Relaxed surfaces of Ga2In2As2O11 (P321)

Miller indices refer to the conventional cell with roughly a = 5.2 Å, c = 9.2 Å. A slab's termination, or an adsorbate's site, needn't be the most stable one. Unless it was free, the lattice is the bulk crystal's, which may come from another functional.

A (0001) slab (4 As, 4 Ga, 4 In and 22 O atoms), relaxed in r2SCAN+rVV10:
34
Lattice="5.1625 0 0 -2.5812 4.4708 0 0 0 32.5562" pbc="T T F"
O 0 2.981 7.165
As 0 2.981 8.755
O 0.767 1.565 9.505
O -1.609 3.024 9.505
O 0.842 4.352 9.505
Ga 0 0 10.377
In 2.581 1.49 10.765
O -0.727 1.293 11.768
O 1.825 3.194 11.768
O -1.098 4.454 11.768
In 0 2.981 12.832
Ga 0 0 13.126
O 3.439 0.152 14.023
O 0.993 1.416 14.023
O 3.311 2.903 14.023
As 2.581 1.49 14.776
O 0 2.981 16.181
O 2.581 1.49 16.375
As 0 2.981 17.78
O 0.73 1.568 18.533
O -1.588 3.055 18.533
O 0.858 4.319 18.533
Ga 0 0 19.431
In 2.581 1.49 19.724
O 1.483 0.016 20.788
O 4.407 1.276 20.788
O 1.854 3.178 20.788
In 0 2.981 21.792
Ga 0 0 22.18
O 3.423 0.118 23.051
O 0.972 1.447 23.051
O 3.348 2.905 23.051
As 2.581 1.49 23.801
O 2.581 1.49 25.391

A (0001) slab (6 As, 6 Ga, 6 In and 33 O atoms), relaxed in r2SCAN+rVV10 with the first 19 atoms held:
51
Lattice="5.1625 0 0 -2.5812 4.4708 0 0 0 41.5713" pbc="T T F"
O 0 2.981 16.185
O 2.581 1.49 16.371
As 0 2.981 17.784
O 0.736 1.568 18.533
O -1.591 3.05 18.533
O 0.856 4.324 18.533
Ga 0 0 19.418
In 2.581 1.49 19.739
O 1.487 0 20.786
O -0.743 1.287 20.786
O 1.838 3.183 20.786
In 0 2.981 21.832
Ga 0 0 22.153
O 3.437 0.147 23.038
O 0.99 1.421 23.038
O 3.317 2.903 23.038
As 2.581 1.49 23.787
O 0 2.981 25.2
O 2.581 1.49 25.386
O 0 2.981 7.164
As 0 2.981 8.754
O 0.767 1.566 9.504
O -1.609 3.024 9.504
O 0.842 4.352 9.504
Ga 0 0 10.375
In 2.581 1.49 10.763
O -0.728 1.293 11.766
O 1.826 3.194 11.766
O -1.098 4.455 11.766
In 0 2.981 12.829
Ga 0 0 13.123
O 3.439 0.151 14.02
O 0.993 1.417 14.02
O 3.312 2.903 14.02
As 2.581 1.49 14.772
As 0 2.981 26.799
O 0.731 1.568 27.552
O -1.588 3.054 27.552
O 0.858 4.319 27.552
Ga 0 0 28.448
In 2.581 1.49 28.742
O 1.483 0.016 29.805
O 4.407 1.277 29.805
O 1.853 3.178 29.805
In 0 2.981 30.809
Ga 0 0 31.196
O 3.423 0.119 32.067
O 0.972 1.447 32.067
O 3.348 2.905 32.067
As 2.581 1.49 32.818
O 2.581 1.49 34.408
